Relaxed crystal structures

Ti2BS (P63/mmc), relaxed in r2SCAN:
{"group": "P6_3/mmc", "cell": {"a": 3.283, "c": 11.377}, "sites": [["Ti", "4f", "1/3", "2/3", 0.105], ["B", "2a", 0, 0, 0], ["S", "2d", "1/3", "2/3", 0.75]]}

Nb2BS (P63/mmc), relaxed in r2SCAN:
{"group": "P6_3/mmc", "cell": {"a": 3.365, "c": 11.593}, "sites": [["Nb", "4f", "1/3", "2/3", 0.1002], ["B", "2a", 0, 0, 0], ["S", "2d", "1/3", "2/3", 0.75]]}

Ti2SeS (P-6m2), relaxed in r2SCAN:
{"group": "P-6m2", "cell": {"a": 3.339, "c": 6.602}, "sites": [["Ti", "2g", 0, 0, 0.2384], ["S", "1c", "1/3", "2/3", 0], ["Se", "1d", "1/3", "2/3", 0.5]]}

Nb2SeS (P-6m2), relaxed in r2SCAN:
{"group": "P-6m2", "cell": {"a": 3.364, "c": 6.82}, "sites": [["Nb", "2g", 0, 0, 0.2351], ["S", "1c", "1/3", "2/3", 0], ["Se", "1d", "1/3", "2/3", 0.5]]}

Nb2SiS (P-6m2), relaxed in PBEsol:
{"group": "P-6m2", "cell": {"a": 3.252, "c": 6.863}, "sites": [["Nb", "2g", 0, 0, 0.242], ["S", "1c", "1/3", "2/3", 0], ["Si", "1d", "1/3", "2/3", 0.5]]}

Ti2AsS (P-6m2), relaxed in r2SCAN:
{"group": "P-6m2", "cell": {"a": 3.362, "c": 6.59}, "sites": [["Ti", "2g", 0, 0, 0.2429], ["S", "1c", "1/3", "2/3", 0], ["As", "1d", "1/3", "2/3", 0.5]]}

V2BS (P63/mmc), relaxed in PBEsol:
{"group": "P6_3/mmc", "cell": {"a": 3.126, "c": 10.599}, "sites": [["V", "4f", "1/3", "2/3", 0.1033], ["B", "2a", 0, 0, 0], ["S", "2d", "1/3", "2/3", 0.75]]}

Ni2AsS (P-6m2), relaxed in PBEsol:
{"group": "P-6m2", "cell": {"a": 3.513, "c": 4.999}, "sites": [["Ni", "2g", 0, 0, 0.2484], ["S", "1c", "1/3", "2/3", 0], ["As", "1f", "2/3", "1/3", 0.5]]}

Sc2SeS (P63/mmc), relaxed in r2SCAN:
{"group": "P6_3/mmc", "cell": {"a": 3.727, "c": 12.764}, "sites": [["Sc", "4f", "1/3", "2/3", 0.1261], ["Se", "2a", 0, 0, 0], ["S", "2d", "1/3", "2/3", 0.75]]}

Sc2SeS (P63/mmc), relaxed in PBEsol:
{"group": "P6_3/mmc", "cell": {"a": 3.669, "c": 12.517}, "sites": [["Sc", "4f", "1/3", "2/3", 0.1101], ["S", "2a", 0, 0, 0], ["Se", "2d", "1/3", "2/3", 0.75]]}
